Relaxed point defects in Ti2AuPt3Al14 (P4mm)

Each is one defect in a periodic cell, named by the atoms that it adds and removes. Nearby atoms may have rearranged, and its site needn't be the most stable one. Unless it was free, the lattice is the bulk crystal's, which may come from another functional.

One interstitial He atom (Al28Au2HePt6Ti4), relaxed in r2SCAN with the lattice free:
41
Lattice="-4.1654 -4.1654 0 -8.3308 0 0 20.827 0 -19.3111" pbc="T T T"
Ti 8.334 -4.165 -19.301
Ti 12.499 -4.165 -19.301
Al 10.417 -2.082 -19.265
Al 14.582 -4.091 -17.431
Al 12.573 -2.082 -17.431
Al 16.591 -2.082 -17.431
Al 14.582 -0.073 -17.431
He 10.417 -2.082 -15.981
Au 8.334 -4.165 -15.916
Au 12.499 -4.165 -15.916
Al 6.251 -4.153 -14.344
Al 8.322 -2.082 -14.344
Al 12.511 -2.082 -14.344
Al 14.582 -0.011 -14.344
Pt 6.251 -2.082 -12.876
Pt 10.417 -2.082 -12.883
Al 2.086 -4.163 -11.485
Al 4.167 -2.082 -11.485
Al 8.336 -2.082 -11.485
Al 10.417 -0.002 -11.485
Al 0.003 -4.165 -9.582
Al 4.169 -4.165 -9.582
Ti 2.086 -2.082 -9.585
Ti 6.251 -2.082 -9.587
Al -2.079 -4.165 -7.671
Al 0.003 -2.082 -7.671
Al 4.169 -2.082 -7.671
Al 6.251 0 -7.671
Pt -2.079 -2.082 -6.304
Pt 2.086 -2.082 -6.305
Al -6.245 -4.165 -4.779
Al -4.162 -2.082 -4.779
Al 0.004 -2.082 -4.779
Al 2.086 0 -4.779
Pt -8.328 -4.165 -3.255
Pt -4.162 -4.165 -3.255
Al -10.41 -4.165 -1.89
Al -8.328 -2.082 -1.89
Al -4.162 -2.082 -1.89
Al -2.079 0 -1.89
Al -6.245 -2.082 -0.007
